Relaxed structures from a DFT study of HCl adsorbed on Si(111), with one CH3 on each top Si atom

They can include metastable forms and reference structures, such as a clean host or a free molecule. Learned potentials proposed many of the starting structures, and made any amorphous part.

A slab (C9ClH37Si54), relaxed in r2SCAN+rVV10 with the first 27 atoms held:
101
Lattice="11.531 0 0 -5.7655 9.9862 0 0 0 28" pbc="T T F"
H 1.919 1.111 5
H 5.762 1.111 5
H 9.606 1.111 5
H -0.003 4.44 5
H 3.841 4.44 5
H 7.684 4.44 5
H -1.925 7.769 5
H 1.919 7.769 5
H 5.762 7.769 5
Si 1.922 1.11 6.495
Si 5.766 1.11 6.495
Si 9.609 1.11 6.495
Si 0 4.438 6.495
Si 3.844 4.438 6.495
Si 7.687 4.438 6.495
Si -1.922 7.767 6.495
Si 1.922 7.767 6.495
Si 5.766 7.767 6.495
Si 0 0 7.28
Si 3.844 0 7.28
Si 7.687 0 7.28
Si -1.922 3.329 7.28
Si 1.922 3.329 7.28
Si 5.766 3.329 7.28
Si -3.844 6.657 7.28
Si 0 6.657 7.28
Si 3.844 6.657 7.28
Si -0.001 0 9.629
Si 7.687 0 9.629
Si -1.923 3.329 9.629
Si 1.921 3.329 9.629
Si 5.765 3.328 9.629
Si -3.843 6.657 9.628
Si -0.001 6.658 9.629
Si 3.843 6.658 9.629
Si -1.923 9.985 9.628
Si -0.001 2.219 10.415
Si 3.843 2.217 10.412
Si 7.687 2.219 10.416
Si -1.921 5.547 10.416
Si 1.921 5.548 10.412
Si 5.767 5.548 10.412
Si -3.844 8.876 10.414
Si 0 8.877 10.416
Si 3.844 8.877 10.415
Si -0.001 2.217 12.764
Si 3.842 2.215 12.761
Si 7.686 2.217 12.766
Si -1.921 5.547 12.766
Si 5.771 5.55 12.761
Si 1.916 5.551 12.762
Si -3.843 8.875 12.764
Si -0.002 8.877 12.766
Si 3.843 8.876 12.765
Si 3.844 4.44 13.532
Si 1.92 1.107 13.555
Si 5.765 1.11 13.56
Si 9.609 1.108 13.558
Si 0 4.435 13.558
Si 7.69 4.436 13.557
Si -1.922 7.766 13.558
Si 1.921 7.768 13.556
Si 5.766 7.767 13.556
C 3.856 4.419 15.444
C 1.918 1.102 15.459
C 5.765 1.111 15.466
C 9.61 1.108 15.463
C 0.009 4.437 15.464
C 7.696 4.438 15.462
C -1.92 7.768 15.463
C 1.923 7.766 15.462
C 5.765 7.759 15.461
H 0.907 0.974 15.85
H 4.49 3.598 15.785
H 2.842 4.272 15.823
H 6.372 6.938 15.848
H 2.535 0.292 15.854
H 6.361 0.285 15.857
H 10.213 0.287 15.854
H 4.753 1.01 15.863
H 8.598 0.997 15.855
H 2.31 2.039 15.857
H 6.187 2.038 15.858
H 10.021 2.041 15.854
H 0.609 3.613 15.855
H 8.306 3.621 15.851
H -1.002 4.328 15.86
H 6.687 4.32 15.86
H 0.422 5.369 15.853
H 4.248 5.353 15.852
H 8.102 5.374 15.851
H -1.313 6.95 15.855
H 2.529 6.946 15.852
H 4.753 7.642 15.851
H -2.932 7.652 15.856
H 0.912 7.65 15.854
H -1.516 8.703 15.854
H 2.331 8.699 15.854
H 6.171 8.691 15.858
H 3.705 3.492 17.682
Cl 3.573 2.748 18.721

A slab (C9ClH37Si54), relaxed in r2SCAN+rVV10 with the first 27 atoms held:
101
Lattice="11.531 0 0 -5.7655 9.9862 0 0 0 28" pbc="T T F"
H 1.919 1.111 5
H 5.762 1.111 5
H 9.606 1.111 5
H -0.003 4.44 5
H 3.841 4.44 5
H 7.684 4.44 5
H -1.925 7.769 5
H 1.919 7.769 5
H 5.762 7.769 5
Si 1.922 1.11 6.495
Si 5.766 1.11 6.495
Si 9.609 1.11 6.495
Si 0 4.438 6.495
Si 3.844 4.438 6.495
Si 7.687 4.438 6.495
Si -1.922 7.767 6.495
Si 1.922 7.767 6.495
Si 5.766 7.767 6.495
Si 0 0 7.28
Si 3.844 0 7.28
Si 7.687 0 7.28
Si -1.922 3.329 7.28
Si 1.922 3.329 7.28
Si 5.766 3.329 7.28
Si -3.844 6.657 7.28
Si 0 6.657 7.28
Si 3.844 6.657 7.28
Si 0 0.001 9.629
Si 3.844 0.001 9.629
Si 7.686 -0.001 9.628
Si -1.921 3.329 9.629
Si 1.922 3.329 9.629
Si 5.765 3.329 9.629
Si -3.844 6.659 9.629
Si 0.001 6.658 9.629
Si 3.843 6.659 9.628
Si 0.001 2.219 10.415
Si 3.844 2.22 10.415
Si 7.687 2.218 10.411
Si -1.92 5.549 10.412
Si 1.923 5.548 10.416
Si 5.765 5.549 10.412
Si -3.843 8.877 10.415
Si 0 8.876 10.416
Si 3.844 8.877 10.414
Si 0.001 2.218 12.765
Si 3.844 2.22 12.766
Si 7.688 2.212 12.761
Si -1.915 5.55 12.761
Si 1.925 5.548 12.767
Si 5.764 5.55 12.761
Si -3.844 8.877 12.765
Si 0 8.874 12.767
Si 3.843 8.876 12.764
Si 7.691 4.436 13.531
Si 1.923 1.109 13.557
Si 5.765 1.108 13.556
Si 9.611 1.108 13.556
Si 0.004 4.437 13.556
Si 3.847 4.438 13.56
Si -1.923 7.767 13.558
Si 1.923 7.766 13.558
Si 5.766 7.769 13.556
C 7.676 4.445 15.443
C 1.924 1.113 15.463
C 5.767 1.107 15.462
C 9.607 1.116 15.461
C 0.003 4.44 15.462
C 3.853 4.441 15.466
C -1.924 7.763 15.465
C 1.925 7.768 15.464
C 5.765 7.777 15.46
H 10.014 2.052 15.849
H 6.649 4.319 15.795
H 8.067 5.397 15.81
H 6.162 8.716 15.847
H 2.527 0.292 15.856
H 6.374 0.289 15.853
H 10.212 0.299 15.858
H 0.912 1.002 15.855
H 4.755 0.99 15.854
H 8.594 1.002 15.851
H 2.334 2.046 15.851
H 6.171 2.042 15.856
H 0.61 3.622 15.854
H 4.448 3.613 15.858
H 8.286 3.637 15.851
H -1.009 4.323 15.854
H 2.841 4.338 15.861
H 0.408 5.375 15.851
H 4.272 5.369 15.859
H -1.322 6.941 15.855
H 2.533 6.95 15.855
H 6.379 6.969 15.86
H -2.937 7.656 15.857
H 0.914 7.652 15.856
H 4.755 7.651 15.855
H -1.512 8.694 15.857
H 2.332 8.703 15.853
H 7.09 5.056 17.693
Cl 6.575 5.579 18.748

A slab (C9ClH37Si54), relaxed in r2SCAN+rVV10 with the first 27 atoms held:
101
Lattice="11.531 0 0 -5.7655 9.9862 0 0 0 28" pbc="T T F"
H 1.919 1.111 5
H 5.762 1.111 5
H 9.606 1.111 5
H -0.003 4.44 5
H 3.841 4.44 5
H 7.684 4.44 5
H -1.925 7.769 5
H 1.919 7.769 5
H 5.762 7.769 5
Si 1.922 1.11 6.495
Si 5.766 1.11 6.495
Si 9.609 1.11 6.495
Si 0 4.438 6.495
Si 3.844 4.438 6.495
Si 7.687 4.438 6.495
Si -1.922 7.767 6.495
Si 1.922 7.767 6.495
Si 5.766 7.767 6.495
Si 0 0 7.28
Si 3.844 0 7.28
Si 7.687 0 7.28
Si -1.922 3.329 7.28
Si 1.922 3.329 7.28
Si 5.766 3.329 7.28
Si -3.844 6.657 7.28
Si 0 6.657 7.28
Si 3.844 6.657 7.28
Si -0.001 0 9.629
Si 3.843 0.001 9.629
Si 7.686 0 9.629
Si -1.922 3.33 9.629
Si 1.923 3.329 9.628
Si 5.764 3.33 9.629
Si -3.845 6.658 9.629
Si -0.001 6.658 9.629
Si 3.843 6.657 9.628
Si 0.001 2.22 10.411
Si 3.844 2.219 10.416
Si 7.687 2.22 10.412
Si -1.922 5.549 10.415
Si 1.921 5.548 10.415
Si 5.765 5.549 10.416
Si -3.844 8.877 10.415
Si -0.001 8.877 10.415
Si 3.843 8.876 10.412
Si 0.005 2.222 12.761
Si 3.844 2.22 12.766
Si 7.681 2.223 12.762
Si -1.923 5.549 12.765
Si 1.922 5.547 12.764
Si 5.763 5.55 12.766
Si -3.845 8.876 12.766
Si -0.002 8.876 12.765
Si 3.841 8.873 12.761
Si 9.609 1.112 13.531
Si 1.923 1.109 13.556
Si 5.765 1.107 13.558
Si 0 4.439 13.556
Si 3.843 4.438 13.558
Si 7.686 4.441 13.556
Si -1.923 7.767 13.557
Si 1.92 7.766 13.556
Si 5.764 7.769 13.56
C 9.619 1.093 15.443
C 1.929 1.112 15.462
C 5.774 1.109 15.464
C -0.001 4.432 15.461
C 3.845 4.441 15.464
C 7.688 4.438 15.462
C -1.922 7.767 15.463
C 1.918 7.761 15.46
C 5.764 7.773 15.466
H 10.251 0.27 15.785
H 8.605 0.946 15.821
H 0.606 3.612 15.849
H 2.537 0.294 15.852
H 6.374 0.286 15.855
H 0.919 0.995 15.86
H 4.762 1.001 15.86
H 2.335 2.047 15.85
H 6.186 2.042 15.853
H 10.011 2.026 15.851
H 4.452 3.623 15.855
H 8.296 3.619 15.852
H -1.014 4.316 15.851
H 2.834 4.326 15.856
H 6.677 4.322 15.854
H 0.405 5.365 15.857
H 4.251 5.376 15.853
H 8.095 5.372 15.854
H -1.318 6.946 15.854
H 6.358 6.946 15.859
H 2.533 6.951 15.854
H 0.907 7.635 15.85
H -2.934 7.655 15.854
H 4.752 7.674 15.863
H -1.512 8.699 15.854
H 2.311 8.698 15.858
H 6.188 8.7 15.857
H 9.473 0.204 17.688
Cl 3.578 9.448 18.729

A slab (C9ClH37Si54), relaxed in r2SCAN+rVV10 with the first 27 atoms held:
101
Lattice="11.531 0 0 -5.7655 9.9862 0 0 0 28" pbc="T T F"
H 1.919 1.111 5
H 5.762 1.111 5
H 9.606 1.111 5
H -0.003 4.44 5
H 3.841 4.44 5
H 7.684 4.44 5
H -1.925 7.769 5
H 1.919 7.769 5
H 5.762 7.769 5
Si 1.922 1.11 6.495
Si 5.766 1.11 6.495
Si 9.609 1.11 6.495
Si 0 4.438 6.495
Si 3.844 4.438 6.495
Si 7.687 4.438 6.495
Si -1.922 7.767 6.495
Si 1.922 7.767 6.495
Si 5.766 7.767 6.495
Si 0 0 7.28
Si 3.844 0 7.28
Si 7.687 0 7.28
Si -1.922 3.329 7.28
Si 1.922 3.329 7.28
Si 5.766 3.329 7.28
Si -3.844 6.657 7.28
Si 0 6.657 7.28
Si 3.844 6.657 7.28
Si -0.001 0.001 9.629
Si 3.842 -0.001 9.628
Si 7.686 0.001 9.629
Si 1.92 3.329 9.629
Si 5.764 3.329 9.629
Si 9.607 3.329 9.629
Si -3.844 6.658 9.628
Si -0.002 6.659 9.629
Si 3.842 6.659 9.629
Si -0.002 2.219 10.415
Si 3.842 2.218 10.412
Si 7.686 2.219 10.416
Si -1.922 5.548 10.416
Si 1.92 5.549 10.412
Si 5.766 5.548 10.412
Si -3.845 8.876 10.414
Si -0.001 8.877 10.416
Si 3.843 8.877 10.415
Si -0.003 2.218 12.764
Si 3.84 2.215 12.761
Si 7.685 2.218 12.766
Si -1.922 5.548 12.767
Si 1.915 5.552 12.762
Si 5.769 5.551 12.761
Si -3.845 8.876 12.764
Si -0.003 8.878 12.767
Si 3.842 8.877 12.764
Si 3.842 4.441 13.532
Si 1.919 1.108 13.556
Si 5.763 1.111 13.56
Si 9.607 1.109 13.557
Si -0.001 4.436 13.558
Si 7.688 4.437 13.557
Si -1.923 7.767 13.558
Si 1.92 7.769 13.556
Si 5.764 7.768 13.556
C 3.845 4.423 15.444
C 1.915 1.104 15.459
C 5.76 1.116 15.466
C 9.607 1.109 15.463
C 0.005 4.437 15.464
C 7.689 4.44 15.463
C -1.923 7.77 15.464
C 1.921 7.768 15.462
C 5.762 7.761 15.461
H 0.904 0.978 15.849
H 4.467 3.596 15.795
H 2.827 4.287 15.814
H 6.369 6.941 15.85
H 2.531 0.294 15.855
H 6.355 0.29 15.86
H 10.211 0.289 15.854
H 4.748 1.015 15.861
H 8.594 0.997 15.854
H 2.308 2.041 15.857
H 6.181 2.045 15.857
H 10.016 2.042 15.854
H 0.605 3.614 15.857
H 8.297 3.622 15.854
H -1.007 4.329 15.858
H 6.679 4.323 15.857
H 0.416 5.37 15.854
H 4.242 5.355 15.851
H 8.095 5.375 15.852
H 2.528 6.949 15.853
H -1.316 6.952 15.856
H 4.749 7.645 15.85
H -2.935 7.655 15.855
H 0.909 7.651 15.853
H -1.517 8.705 15.854
H 2.326 8.702 15.853
H 6.168 8.694 15.857
H 3.62 3.587 17.697
Cl 3.431 2.875 18.75
